Relaxed structures from a DFT study of these cases:
- bis(cyclopentadienyl)dimethylhafnium adsorbed on a full inhibitor layer of butanethiol (bound by BuSH → C4H9* + S* + ½ H2; 2.7 per nm²) on bare W(110)
- the reaction [S]* + HfCp2Me2 → Me* + [S]Hf(C5H5)2Me* (HfCp2Me2 = bis(cyclopentadienyl)dimethylhafnium) at a full inhibitor layer of butanethiol (bound by BuSH → C4H9* + S* + ½ H2; 2.7 per nm²) on bare W(110)
- bis(cyclopentadienyl)dimethylhafnium adsorbed on a full inhibitor layer of butanethiol (bound by BuSH → C4H9* + S* + ½ H2; 2.7 per nm²), less one molecule per cell, on bare W(110)

They can include metastable forms and reference structures, such as a clean host or a free molecule. Learned potentials proposed many of the starting structures, and made any amorphous part.

A slab (C28H52HfS4W84), relaxed in r2SCAN+rVV10 with the first 42 atoms held:
169
Lattice="12.9382 0 0 -5.9863 11.47 0 0 0 30" pbc="T T F"
W 3.862 0.273 6
W 11.586 0.819 6
W 6.373 1.365 6
W 1.159 1.912 6
W 8.883 2.458 6
W 3.669 3.004 6
W -1.545 3.55 6
W 6.179 4.096 6
W 0.965 4.643 6
W 8.69 5.189 6
W 3.476 5.735 6
W -1.738 6.281 6
W 5.986 6.827 6
W 0.772 7.374 6
W 8.497 7.92 6
W 3.283 8.466 6
W -1.931 9.012 6
W 5.793 9.558 6
W 0.579 10.104 6
W -4.635 10.651 6
W 3.09 11.197 6
W 0 0 8.235
W 7.724 0.546 8.235
W 2.51 1.092 8.235
W 10.235 1.639 8.235
W 5.021 2.185 8.235
W -0.193 2.731 8.235
W 7.531 3.277 8.235
W 2.317 3.823 8.235
W 10.042 4.37 8.235
W 4.828 4.916 8.235
W -0.386 5.462 8.235
W 7.338 6.008 8.235
W 2.124 6.554 8.235
W -3.09 7.101 8.235
W 4.635 7.647 8.235
W -0.579 8.193 8.235
W 7.145 8.739 8.235
W 1.931 9.285 8.235
W -3.283 9.832 8.235
W 4.441 10.378 8.235
W -0.772 10.924 8.235
W -1.536 3.537 10.41
W 0.575 10.114 10.446
W 3.871 0.266 10.471
W 11.589 0.82 10.472
W 6.369 1.364 10.471
W 1.164 1.905 10.477
W 8.881 2.452 10.477
W 3.671 2.984 10.494
W 6.185 4.108 10.493
W 0.977 4.635 10.461
W 8.703 5.196 10.463
W 3.473 5.75 10.495
W -1.742 6.285 10.492
W 5.969 6.834 10.463
W 0.769 7.369 10.481
W 8.482 7.917 10.482
W 3.268 8.471 10.458
W -1.945 9.004 10.494
W 5.783 9.557 10.475
W -4.628 10.658 10.498
W 3.09 11.203 10.473
W -0.198 2.74 12.616
W 7.548 3.239 12.633
W 10.054 4.317 12.591
W -0.431 5.448 12.636
W 7.137 8.752 12.639
W 1.917 9.246 12.601
W 4.457 10.409 12.634
W -0.779 10.924 12.621
W 7.789 0.517 12.651
W 2.582 1.081 12.694
W 10.273 1.631 12.693
W 5.083 2.203 12.727
W 2.344 3.868 12.65
W 4.78 4.877 12.65
W 7.329 6.062 12.69
W 2.094 6.557 12.706
W -3.117 7.099 12.718
W 4.623 7.701 12.726
W -0.589 8.262 12.656
W -3.339 9.789 12.737
W -5.946 11.446 12.675
C 9.494 0.38 14.402
C 4.382 0.886 14.403
S 1.389 2.442 14.399
S 8.522 4.698 14.38
S 5.649 6.253 14.433
S -1.388 6.82 14.418
C 2.732 7.909 14.417
C -5.097 9.945 14.444
H 10.538 2.37 14.545
H 5.52 2.816 14.618
H 1.596 5.954 14.551
H 2.255 8.927 14.611
H 8.398 0.236 14.665
H 3.315 0.729 14.694
H -2.832 9.846 14.717
H -5.678 10.877 14.716
H 3.984 10.88 14.722
H -1.116 11.376 14.694
H 3.756 8.048 14.822
H 7.17 9.138 14.834
C 10.054 1.544 15.206
C 4.944 2.019 15.243
C 1.976 6.85 15.2
C -3.822 9.94 15.291
H 1.023 7.265 15.542
H 9.225 2.114 15.64
H 11.979 0.771 15.733
H 4.121 2.602 15.668
H 6.761 1.055 15.816
H -3.844 7.857 15.82
H -3.718 10.911 15.785
H 3.593 5.644 15.94
C 11.133 1.252 16.236
H -0.978 3.255 16.203
C 5.942 1.592 16.31
C 2.716 6.161 16.338
C -3.766 8.823 16.329
H 4.554 9.812 16.301
H 1.474 4.389 16.406
H 6.984 3.487 16.455
H -1.607 8.832 16.528
H 5.251 8.229 16.638
H 2.021 9.405 16.59
C 11.588 2.528 16.931
H 10.755 0.532 16.965
H 5.452 0.868 16.972
H 3.088 6.937 17.016
H -4.651 8.917 16.969
C 6.475 2.773 17.107
C 1.816 5.181 17.077
C 5.02 9.203 17.078
C -2.495 8.894 17.163
H 5.991 9.672 17.306
H 10.76 2.994 17.472
H 0.925 5.675 17.477
H -0.55 2.326 17.645
H 5.661 3.302 17.611
C 1.973 9.655 17.638
H 8.644 0.299 17.671
H -2.443 9.832 17.723
H 7.181 2.447 17.874
H 2.344 4.705 17.907
H -2.445 8.071 17.878
H 5.113 6.374 18.187
C 2.301 10.902 18.208
H 1.272 7.759 18.567
C 1.592 8.783 18.682
C 5.018 6.908 19.121
Hf 4.016 9.237 19.086
H 6.951 7.999 19.247
H 10.827 0.474 19.307
C 2.106 10.815 19.604
C 5.992 7.763 19.684
H 2.983 6.348 19.819
H 6.185 10.906 19.798
C 1.67 9.505 19.901
C 5.101 11.044 19.874
C 3.895 6.905 19.973
H 8.274 0.132 20.319
C 5.48 8.278 20.895
H 1.427 9.123 20.881
H 4.884 11.263 20.925
C 4.176 7.759 21.072
H 5.983 8.966 21.554
H 3.524 7.957 21.908

A slab (C28H52HfS4W84), relaxed in r2SCAN+rVV10 with the first 42 atoms held:
169
Lattice="12.9382 0 0 -5.9863 11.47 0 0 0 30" pbc="T T F"
W 3.862 0.273 6
W 11.586 0.819 6
W 6.373 1.365 6
W 1.159 1.912 6
W 8.883 2.458 6
W 3.669 3.004 6
W -1.545 3.55 6
W 6.179 4.096 6
W 0.965 4.643 6
W 8.69 5.189 6
W 3.476 5.735 6
W -1.738 6.281 6
W 5.986 6.827 6
W 0.772 7.374 6
W 8.497 7.92 6
W 3.283 8.466 6
W -1.931 9.012 6
W 5.793 9.558 6
W 0.579 10.104 6
W -4.635 10.651 6
W 3.09 11.197 6
W 0 0 8.235
W 7.724 0.546 8.235
W 2.51 1.092 8.235
W 10.235 1.639 8.235
W 5.021 2.185 8.235
W -0.193 2.731 8.235
W 7.531 3.277 8.235
W 2.317 3.823 8.235
W 10.042 4.37 8.235
W 4.828 4.916 8.235
W -0.386 5.462 8.235
W 7.338 6.008 8.235
W 2.124 6.554 8.235
W -3.09 7.101 8.235
W 4.635 7.647 8.235
W -0.579 8.193 8.235
W 7.145 8.739 8.235
W 1.931 9.285 8.235
W -3.283 9.832 8.235
W 4.441 10.378 8.235
W -0.772 10.924 8.235
W -1.536 3.537 10.411
W 0.575 10.114 10.447
W 3.871 0.266 10.472
W 11.588 0.82 10.471
W 6.369 1.363 10.469
W 1.164 1.905 10.477
W 8.882 2.451 10.477
W 3.671 2.984 10.494
W 6.186 4.108 10.492
W 0.977 4.635 10.46
W 8.704 5.195 10.463
W 3.474 5.752 10.493
W -1.742 6.285 10.492
W 5.969 6.834 10.465
W 0.769 7.369 10.48
W 8.482 7.917 10.484
W 3.268 8.472 10.458
W -1.945 9.005 10.494
W 5.783 9.557 10.476
W -4.628 10.658 10.497
W 3.09 11.203 10.473
W -0.195 2.738 12.618
W 7.547 3.236 12.632
W 2.345 3.871 12.648
W 10.052 4.321 12.594
W 4.781 4.879 12.648
W -0.432 5.449 12.634
W 7.135 8.75 12.641
W 1.917 9.246 12.605
W 4.455 10.406 12.636
W -0.777 10.926 12.623
W 7.789 0.516 12.651
W 2.576 1.085 12.696
W 10.277 1.631 12.693
W 5.081 2.204 12.723
W 7.332 6.058 12.692
W 2.093 6.556 12.702
W -3.117 7.102 12.718
W 4.623 7.701 12.724
W -0.589 8.263 12.655
W -3.34 9.791 12.737
W -5.95 11.444 12.672
C 9.499 0.38 14.399
C 4.384 0.891 14.402
S 1.395 2.461 14.405
S 8.514 4.684 14.384
S 5.649 6.258 14.432
S -1.39 6.817 14.417
C 2.723 7.9 14.423
C -5.092 9.95 14.438
H 10.541 2.371 14.543
H 1.593 5.936 14.535
H 5.493 2.841 14.607
H 2.229 8.907 14.618
H 8.401 0.248 14.659
H 3.317 0.728 14.69
H -2.826 9.858 14.707
H -5.673 10.885 14.708
H 3.984 10.877 14.723
H -1.106 11.389 14.701
H 3.743 8.044 14.834
H 7.176 9.142 14.83
C 10.06 1.542 15.204
C 4.925 2.039 15.235
C 1.967 6.831 15.192
C -3.818 9.947 15.284
H 1.01 7.241 15.527
H 9.232 2.11 15.642
H 4.09 2.614 15.646
H 11.994 0.784 15.719
H 6.775 1.152 15.837
H -3.835 7.865 15.812
H -3.715 10.918 15.778
H 3.56 5.59 15.925
C 11.143 1.248 16.229
H -0.988 3.258 16.22
C 5.923 1.648 16.316
C 2.701 6.134 16.328
C -3.754 8.83 16.321
H 2.355 10.008 16.3
H 1.389 4.413 16.415
H 6.878 3.588 16.485
H -1.593 8.847 16.498
H 4.825 9.845 16.466
H 5.105 8.148 16.832
H 10.772 0.514 16.95
C 11.586 2.52 16.94
H 5.456 0.901 16.967
H 3.099 6.903 16.997
H -4.633 8.923 16.969
C 6.383 2.852 17.124
C 1.782 5.184 17.082
C -2.474 8.902 17.142
C 5.018 9.142 17.281
C 2.065 10.097 17.334
H 10.754 2.971 17.487
H 0.924 5.712 17.511
H 5.533 3.345 17.603
H -0.549 2.316 17.65
H 6.018 9.38 17.675
H -2.42 9.838 17.706
H 1.127 8.12 17.766
H 8.743 0.672 17.866
H 7.082 2.558 17.91
H 2.311 4.68 17.894
H -2.415 8.077 17.854
C 1.43 9.098 18.11
C 2.273 11.222 18.156
H 4.829 6.421 18.523
Hf 3.71 9.357 19.1
H 10.779 0.493 19.305
C 4.561 6.987 19.402
C 1.223 9.625 19.409
C 1.751 10.932 19.439
H 2.39 6.556 19.636
H 6.474 7.984 19.935
C 3.276 7.067 19.982
C 4.821 11.1 19.979
C 5.432 7.807 20.152
H 0.749 9.111 20.23
H 5.873 10.851 20.154
H 7.759 0.121 20.294
H 4.413 11.442 20.937
C 3.359 7.935 21.103
C 4.694 8.383 21.209
H 2.55 8.192 21.769
H 5.076 9.067 21.949

A slab (C28H52HfS4W84), relaxed in r2SCAN+rVV10 with the first 42 atoms held:
169
Lattice="12.9382 0 0 -5.9863 11.47 0 0 0 30" pbc="T T F"
W 3.862 0.273 6
W 11.586 0.819 6
W 6.373 1.365 6
W 1.159 1.912 6
W 8.883 2.458 6
W 3.669 3.004 6
W -1.545 3.55 6
W 6.179 4.096 6
W 0.965 4.643 6
W 8.69 5.189 6
W 3.476 5.735 6
W -1.738 6.281 6
W 5.986 6.827 6
W 0.772 7.374 6
W 8.497 7.92 6
W 3.283 8.466 6
W -1.931 9.012 6
W 5.793 9.558 6
W 0.579 10.104 6
W -4.635 10.651 6
W 3.09 11.197 6
W 0 0 8.235
W 7.724 0.546 8.235
W 2.51 1.092 8.235
W 10.235 1.639 8.235
W 5.021 2.185 8.235
W -0.193 2.731 8.235
W 7.531 3.277 8.235
W 2.317 3.823 8.235
W 10.042 4.37 8.235
W 4.828 4.916 8.235
W -0.386 5.462 8.235
W 7.338 6.008 8.235
W 2.124 6.554 8.235
W -3.09 7.101 8.235
W 4.635 7.647 8.235
W -0.579 8.193 8.235
W 7.145 8.739 8.235
W 1.931 9.285 8.235
W -3.283 9.832 8.235
W 4.441 10.378 8.235
W -0.772 10.924 8.235
W -1.54 3.552 10.407
W 0.579 10.114 10.438
W 3.876 0.265 10.467
W 11.592 0.823 10.477
W 6.369 1.364 10.468
W 1.16 1.894 10.472
W 8.885 2.456 10.478
W 3.666 2.991 10.494
W 6.186 4.107 10.498
W 0.98 4.632 10.465
W 8.701 5.199 10.47
W 3.468 5.746 10.503
W -1.742 6.286 10.494
W 5.967 6.827 10.458
W 0.772 7.364 10.48
W 8.488 7.916 10.482
W 3.278 8.479 10.453
W -1.943 9.004 10.487
W 5.792 9.562 10.476
W -4.627 10.663 10.506
W 3.095 11.206 10.47
W 7.786 0.52 12.635
W -0.222 2.787 12.592
W 7.553 3.247 12.632
W 10.069 4.314 12.602
W 7.139 8.73 12.607
W 1.919 9.24 12.584
W 4.489 10.437 12.638
W -0.768 10.925 12.62
W 0.073 0.02 12.749
W 2.624 1.09 12.671
W 10.264 1.628 12.688
W 5.072 2.195 12.743
W 2.314 3.864 12.667
W 4.746 4.867 12.652
W -0.393 5.461 12.672
W 7.306 6.063 12.707
W 2.113 6.56 12.663
W -3.101 7.088 12.722
W 4.625 7.704 12.748
W -0.581 8.262 12.651
W -3.328 9.784 12.733
C 9.443 0.339 14.359
C 4.397 0.887 14.435
S 0.991 1.793 14.373
S 8.535 4.718 14.38
S 5.593 6.207 14.449
S -1.353 6.852 14.439
C 2.782 7.961 14.377
C -5.034 9.863 14.402
H 2.286 8.985 14.54
H 8.345 0.216 14.634
H 5.609 2.77 14.627
H 3.856 8.244 14.627
H 3.895 10.799 14.648
H 3.341 0.735 14.741
H 10.687 2.165 14.679
H 7.242 9.013 14.726
H -2.783 9.753 14.708
H 7.294 10.759 14.716
H -1.099 11.368 14.695
C 10.068 1.4 15.261
C 5 2.008 15.262
C -3.778 9.831 15.274
H 1.32 6.731 15.403
H 2.998 6.247 15.633
C 2.335 7.112 15.573
H 9.282 2.019 15.705
H 4.207 2.632 15.678
H -3.982 7.745 15.74
H 11.678 0.115 15.835
H -3.686 10.788 15.8
H 6.783 0.988 15.871
C 10.991 0.816 16.323
C 5.976 1.562 16.343
H 2.277 3.119 16.261
H 1.633 4.738 16.299
C -3.781 8.678 16.278
H 1.428 9.746 16.267
H 7.092 3.416 16.476
H -1.043 3.92 16.592
H 11.613 1.61 16.74
H -2.781 8.576 16.708
C 2.133 3.985 16.906
C 2.366 7.873 16.904
H 0.303 8.545 16.876
H 5.447 0.868 17.008
H 3.368 8.297 17.046
C 1.304 8.961 17.019
H 7.118 8.984 16.978
H 3.619 10.76 17.01
C 6.536 2.738 17.129
H 3.135 4.365 17.164
H 2.596 1.177 17.308
C 10.206 0.106 17.419
C 8.13 8.889 17.383
H -0.014 6.203 17.488
H 5.731 3.317 17.59
C -0.956 4.198 17.634
H 2.23 7.143 17.709
H 9.52 0.795 17.921
H 7.207 2.404 17.922
H 1.337 9.442 18
H -4.589 9.791 17.96
C -0.41 5.413 18.108
H 8.126 8.041 18.069
H 0.132 0.669 18.219
H 4.881 11.145 18.174
C 2.252 1.337 18.318
H 11.152 2.448 18.737
C 0.944 1.087 18.793
C -1.336 3.429 18.755
Hf 1.161 3.567 18.874
H 4.031 2.218 19.317
C 3.007 1.88 19.377
C -0.452 5.398 19.517
H 2.379 5.977 19.722
C -1.01 4.163 19.923
H 3.479 4.65 20.107
C 2.427 4.955 20.111
C 0.905 1.451 20.165
H -0.097 6.178 20.172
C 2.178 1.944 20.521
H 0.049 1.369 20.818
H -1.176 3.845 20.942
H 2.116 5.007 21.161
H 2.464 2.331 21.486

A slab (C16H36S4W84), relaxed in r2SCAN+rVV10 with the first 42 atoms held:
140
Lattice="12.9382 0 0 -5.9863 11.47 0 0 0 25" pbc="T T F"
W 3.862 0.273 6
W 11.586 0.819 6
W 6.373 1.365 6
W 1.159 1.912 6
W 8.883 2.458 6
W 3.669 3.004 6
W -1.545 3.55 6
W 6.179 4.096 6
W 0.965 4.643 6
W 8.69 5.189 6
W 3.476 5.735 6
W -1.738 6.281 6
W 5.986 6.827 6
W 0.772 7.374 6
W 8.497 7.92 6
W 3.283 8.466 6
W -1.931 9.012 6
W 5.793 9.558 6
W 0.579 10.104 6
W -4.635 10.651 6
W 3.09 11.197 6
W 0 0 8.235
W 7.724 0.546 8.235
W 2.51 1.092 8.235
W 10.235 1.639 8.235
W 5.021 2.185 8.235
W -0.193 2.731 8.235
W 7.531 3.277 8.235
W 2.317 3.823 8.235
W 10.042 4.37 8.235
W 4.828 4.916 8.235
W -0.386 5.462 8.235
W 7.338 6.008 8.235
W 2.124 6.554 8.235
W -3.09 7.101 8.235
W 4.635 7.647 8.235
W -0.579 8.193 8.235
W 7.145 8.739 8.235
W 1.931 9.285 8.235
W -3.283 9.832 8.235
W 4.441 10.378 8.235
W -0.772 10.924 8.235
W -1.536 3.548 10.412
W 0.576 10.111 10.445
W 3.872 0.267 10.47
W 11.594 0.824 10.476
W 6.368 1.36 10.464
W 1.168 1.904 10.48
W 8.888 2.457 10.471
W 3.669 2.987 10.493
W 6.182 4.109 10.491
W 0.976 4.635 10.466
W 8.702 5.193 10.471
W 3.473 5.752 10.498
W -1.743 6.28 10.496
W 5.972 6.833 10.463
W 0.771 7.367 10.482
W 8.482 7.916 10.477
W 3.27 8.473 10.461
W -1.944 9.006 10.489
W 5.787 9.558 10.472
W -4.629 10.659 10.498
W 3.087 11.198 10.467
W 7.798 0.516 12.642
W 10.273 1.627 12.649
W -0.234 2.745 12.627
W 7.549 3.23 12.618
W 10.058 4.289 12.641
W 4.77 4.87 12.647
W -0.421 5.462 12.645
W 7.14 8.758 12.636
W 1.909 9.243 12.605
W 4.461 10.428 12.636
W -0.78 10.922 12.617
W 2.581 1.079 12.696
W 5.084 2.197 12.723
W 2.329 3.859 12.654
W 7.329 6.059 12.704
W 2.098 6.557 12.706
W -3.119 7.103 12.688
W 4.627 7.708 12.727
W -0.591 8.26 12.661
W -3.329 9.806 12.721
W -5.949 11.457 12.687
C 9.514 0.397 14.396
C 4.468 0.871 14.427
S 1.347 2.412 14.395
S 8.479 4.631 14.397
S 5.618 6.242 14.433
S -1.429 6.828 14.415
C 2.818 7.924 14.381
C -5.075 9.889 14.464
H 8.39 0.241 14.588
H 5.539 2.847 14.59
H 2.281 8.895 14.639
H 3.93 10.801 14.584
H 1.601 6.059 14.651
H 3.864 8.152 14.715
H -2.823 9.951 14.73
H -1.063 11.328 14.66
H 3.419 0.768 14.78
H 7.149 9.101 14.818
H -5.58 10.845 14.782
C 5.188 1.939 15.234
C 2.256 6.8 15.242
C -3.794 9.717 15.284
H 11.064 1.388 15.533
H -3.688 8.661 15.542
C 9.995 1.178 15.639
H 6.144 1.547 15.59
H 3.08 6.182 15.607
H 9.484 2.146 15.662
H 3.508 3.071 15.936
H 0.632 7.98 16.008
H 2.127 0.157 16.296
C 4.385 2.577 16.361
C 1.382 7.285 16.397
H 5.582 4.377 16.521
H 1.774 11.096 16.547
C -3.746 10.569 16.552
H 0.833 6.436 16.814
H -1.585 10.607 16.786
H 4.271 10.928 16.911
C 9.752 0.431 16.955
H 4.016 1.777 17.013
H 2.783 8.801 17.077
C 5.22 3.568 17.159
H -4.624 10.306 17.153
C 8.277 0.24 17.29
H 7.768 1.207 17.335
C -2.476 10.333 17.357
C 2.227 7.95 17.477
H 6.091 3.082 17.605
H -2.378 9.279 17.627
H 10.236 0.992 17.761
H 2.952 7.249 17.896
H 4.636 4.013 17.966
H 1.601 8.319 18.291
H -2.475 10.919 18.277
H 2.165 11.219 18.257

A slab (C28H52HfS4W84), relaxed in r2SCAN+rVV10 with the first 42 atoms held:
169
Lattice="12.9382 0 0 -5.9863 11.47 0 0 0 30" pbc="T T F"
W 3.862 0.273 6
W 11.586 0.819 6
W 6.373 1.365 6
W 1.159 1.912 6
W 8.883 2.458 6
W 3.669 3.004 6
W -1.545 3.55 6
W 6.179 4.096 6
W 0.965 4.643 6
W 8.69 5.189 6
W 3.476 5.735 6
W -1.738 6.281 6
W 5.986 6.827 6
W 0.772 7.374 6
W 8.497 7.92 6
W 3.283 8.466 6
W -1.931 9.012 6
W 5.793 9.558 6
W 0.579 10.104 6
W -4.635 10.651 6
W 3.09 11.197 6
W 0 0 8.235
W 7.724 0.546 8.235
W 2.51 1.092 8.235
W 10.235 1.639 8.235
W 5.021 2.185 8.235
W -0.193 2.731 8.235
W 7.531 3.277 8.235
W 2.317 3.823 8.235
W 10.042 4.37 8.235
W 4.828 4.916 8.235
W -0.386 5.462 8.235
W 7.338 6.008 8.235
W 2.124 6.554 8.235
W -3.09 7.101 8.235
W 4.635 7.647 8.235
W -0.579 8.193 8.235
W 7.145 8.739 8.235
W 1.931 9.285 8.235
W -3.283 9.832 8.235
W 4.441 10.378 8.235
W -0.772 10.924 8.235
W -1.549 3.554 10.43
W 0.576 10.103 10.439
W 3.881 0.265 10.452
W 11.576 0.832 10.463
W 6.367 1.354 10.467
W 1.16 1.911 10.469
W 8.883 2.46 10.477
W 3.678 3.001 10.471
W 6.192 4.116 10.51
W 0.98 4.636 10.456
W 8.7 5.207 10.521
W 3.476 5.745 10.498
W -1.732 6.28 10.477
W 5.984 6.819 10.515
W 0.778 7.368 10.475
W 8.478 7.901 10.501
W 3.286 8.466 10.459
W -1.941 9.007 10.481
W 5.794 9.56 10.46
W -4.628 10.66 10.46
W 3.086 11.198 10.457
W 7.788 0.494 12.622
W 2.527 1.111 12.589
W -0.239 2.78 12.625
W 7.497 3.182 12.648
W -0.432 5.452 12.614
W -0.59 8.277 12.635
W 7.146 8.811 12.598
W 1.925 9.239 12.599
W -3.327 9.908 12.648
W 4.458 10.391 12.615
W 0.018 0.018 12.653
W 10.271 1.627 12.677
W 5.092 2.164 12.696
W 2.343 3.85 12.652
W 10.004 4.344 12.667
W 4.793 4.813 12.663
W 2.108 6.561 12.701
W 4.674 7.687 12.722
W -0.812 10.948 12.68
W -3.122 7.159 12.768
W 7.426 6.024 12.948
C 9.484 0.305 14.338
S 1.384 2.333 14.371
S -1.276 6.805 14.393
C -5.116 10.123 14.418
S 5.498 6.165 14.472
C 2.668 7.935 14.461
H 8.402 0.177 14.631
C 4.95 0.643 14.649
S 8.419 4.294 14.569
H 1.656 5.927 14.576
H 3.937 10.752 14.599
H 7.083 10.985 14.585
H 5.153 1.769 14.706
H 10.751 2.108 14.673
C 8.735 7.135 14.731
H 2.175 8.938 14.662
H 7.169 9.278 14.763
H 7.654 7.036 14.936
H 3.693 8.076 14.85
H 3.913 0.591 14.988
H -3.994 8.132 15.097
C 10.129 1.342 15.249
C 1.936 6.854 15.227
H -0.195 9.479 15.239
H 9.242 6.434 15.397
H -3.639 11.355 15.377
H 0.946 7.218 15.509
H -3.274 9.658 15.525
C -4.097 10.381 15.543
H 6.86 0.235 15.592
H 9.354 1.957 15.712
H 5.747 3.711 15.691
C 5.797 0.083 15.808
H 11.773 0.094 15.752
H -1.749 4.266 16.064
H 3.552 5.736 16.087
C -0.403 10.082 16.131
C 11.067 0.736 16.282
C 2.642 6.234 16.426
H -1.454 9.907 16.373
H 1.436 4.439 16.472
H 7.471 1.876 16.616
H 5.578 0.658 16.717
H 11.668 1.522 16.748
C 6.122 3.647 16.704
H -2.127 6.761 16.931
C -4.739 10.402 16.934
H 3.843 10.523 16.872
C -2.172 4.543 17.021
H 6.658 7.095 16.983
H 7.52 9.551 17.045
H 1.534 9.721 17.042
H -5.349 11.307 17.016
C 1.739 5.244 17.148
H 2.948 7.044 17.1
C 7.041 2.678 17.191
Hf 8.266 4.795 17.206
C 0.472 9.617 17.287
C 4.343 11.38 17.329
H 0.83 5.729 17.515
C -2.372 5.865 17.479
H 8.281 7.614 17.466
H 0.29 8.567 17.531
C 7.505 6.869 17.643
H 5.185 5.39 17.702
H 9.56 0.496 17.843
C 5.825 4.524 17.762
H -2.997 11.219 17.94
H 10.304 2.588 17.991
C 10.291 3.665 18.025
H 2.249 4.788 17.999
H -3.118 9.46 18.027
C -3.699 10.387 18.046
H 5.033 10.994 18.082
H 0.286 10.207 18.19
C 7.282 2.947 18.552
H 7.151 6.998 18.672
C -2.954 5.808 18.765
C 6.562 4.113 18.9
H -4.168 10.466 19.029
C 9.82 4.452 19.109
H 7.93 2.379 19.201
H -3.236 6.656 19.368
H 6.565 4.6 19.864
H 9.414 4.08 20.036

A slab (C17H39S3W84), relaxed in r2SCAN+rVV10 with the first 42 atoms held:
143
Lattice="12.9382 0 0 -5.9863 11.47 0 0 0 30" pbc="T T F"
W 3.862 0.273 6
W 11.586 0.819 6
W 6.373 1.365 6
W 1.159 1.912 6
W 8.883 2.458 6
W 3.669 3.004 6
W -1.545 3.55 6
W 6.179 4.096 6
W 0.965 4.643 6
W 8.69 5.189 6
W 3.476 5.735 6
W -1.738 6.281 6
W 5.986 6.827 6
W 0.772 7.374 6
W 8.497 7.92 6
W 3.283 8.466 6
W -1.931 9.012 6
W 5.793 9.558 6
W 0.579 10.104 6
W -4.635 10.651 6
W 3.09 11.197 6
W 0 0 8.235
W 7.724 0.546 8.235
W 2.51 1.092 8.235
W 10.235 1.639 8.235
W 5.021 2.185 8.235
W -0.193 2.731 8.235
W 7.531 3.277 8.235
W 2.317 3.823 8.235
W 10.042 4.37 8.235
W 4.828 4.916 8.235
W -0.386 5.462 8.235
W 7.338 6.008 8.235
W 2.124 6.554 8.235
W -3.09 7.101 8.235
W 4.635 7.647 8.235
W -0.579 8.193 8.235
W 7.145 8.739 8.235
W 1.931 9.285 8.235
W -3.283 9.832 8.235
W 4.441 10.378 8.235
W -0.772 10.924 8.235
W -1.547 3.547 10.441
W 0.578 10.114 10.439
W 3.875 0.258 10.467
W 11.581 0.827 10.472
W 6.368 1.356 10.47
W 1.159 1.905 10.479
W 8.877 2.45 10.465
W 3.671 3.003 10.478
W 6.177 4.102 10.484
W 0.97 4.64 10.473
W 8.702 5.201 10.453
W 3.478 5.747 10.505
W -1.74 6.289 10.501
W 5.976 6.824 10.48
W 0.775 7.369 10.483
W 8.495 7.907 10.494
W 3.28 8.47 10.456
W -1.943 9.007 10.498
W 5.794 9.557 10.463
W -4.632 10.647 10.483
W 3.09 11.198 10.466
W 7.794 0.502 12.632
W 2.52 1.092 12.608
W -0.228 2.76 12.637
W 7.506 3.218 12.592
W 9.972 4.322 12.594
W -0.558 8.298 12.626
W 7.146 8.765 12.616
W 1.934 9.253 12.599
W 4.473 10.41 12.626
W 10.255 1.652 12.711
W 5.077 2.174 12.683
W 2.348 3.849 12.659
W 4.814 4.827 12.687
W -0.419 5.459 12.657
W 7.366 5.992 12.695
W 2.108 6.555 12.715
W 4.648 7.706 12.719
W -3.312 9.836 12.74
W -0.787 10.964 12.687
W -5.966 11.461 12.675
W -3.134 7.046 12.766
C 9.518 0.323 14.392
S 1.415 2.342 14.382
C 9.022 5.6 14.415
S 5.66 6.247 14.428
S -1.253 6.928 14.41
C 2.733 7.934 14.431
C -5.093 9.984 14.394
C 4.954 0.778 14.638
H 4.832 1.922 14.649
H 9.601 4.629 14.603
H 1.685 5.946 14.596
H 2.26 8.945 14.643
H 8.446 0.141 14.671
H 10.585 2.269 14.654
H 7.993 5.338 14.735
H 7.139 9.172 14.728
H 4.026 10.803 14.658
H -5.683 10.911 14.676
H 3.772 8.071 14.804
H -2.891 9.697 14.83
H 3.964 0.49 15.01
H 9.406 6.24 15.213
C 2.006 6.873 15.23
C 10.099 1.427 15.27
C -3.883 9.931 15.336
H 0.136 9.911 15.361
H 6.948 0.871 15.474
H 1.034 7.262 15.542
H 12.013 0.584 15.702
C 5.951 0.538 15.782
H 9.276 1.953 15.766
H -3.724 10.915 15.787
H 8.57 7.93 15.901
H 3.654 5.762 16.054
C -0.015 10.557 16.236
C 11.178 1.014 16.263
C 2.746 6.253 16.408
C -4.11 8.864 16.409
H 1.568 4.439 16.486
H 5.682 1.169 16.641
H -1.006 10.305 16.622
H 11.573 1.919 16.736
H -2.061 8.305 16.834
H 2.046 10.427 16.888
H 4.402 10.553 16.879
H 7.932 9.16 16.967
C 1.861 5.259 17.147
H 3.059 7.064 17.076
C 10.694 0.035 17.322
C 1.042 10.258 17.287
C -2.953 8.642 17.366
H 0.947 5.738 17.508
H 0.99 9.22 17.623
H 9.839 0.435 17.873
H -2.703 9.556 17.909
H 2.38 4.829 18.004
H 5.5 11.291 18.041
H -3.211 7.879 18.104
H 0.929 10.899 18.166

A molecule (C11H13HfS, net moment 1 μB), relaxed in r2SCAN+rVV10:
26
C11H13HfS
S -0.279 1.449 -2.393
Hf -0.01 0.297 -0.311
C 2.402 -0.26 0.105
C 1.635 -1.367 0.532
C 1.035 -1.953 -0.616
C 1.425 -1.205 -1.741
C 2.264 -0.147 -1.295
H 2.974 0.395 0.741
H 1.539 -1.718 1.548
H 0.396 -2.822 -0.622
H 1.123 -1.381 -2.761
H 2.72 0.603 -1.923
C -2.068 -1.086 -0.246
C -1.628 -0.961 1.098
C -1.772 0.393 1.481
C -2.308 1.101 0.384
C -2.507 0.185 -0.678
H -2.094 -1.994 -0.827
H -1.255 -1.76 1.719
H -1.498 0.816 2.434
H -2.508 2.16 0.348
H -2.912 0.419 -1.649
C 0.73 1.976 0.999
H 1.025 1.656 2.005
H -0.034 2.749 1.12
H 1.604 2.455 0.547
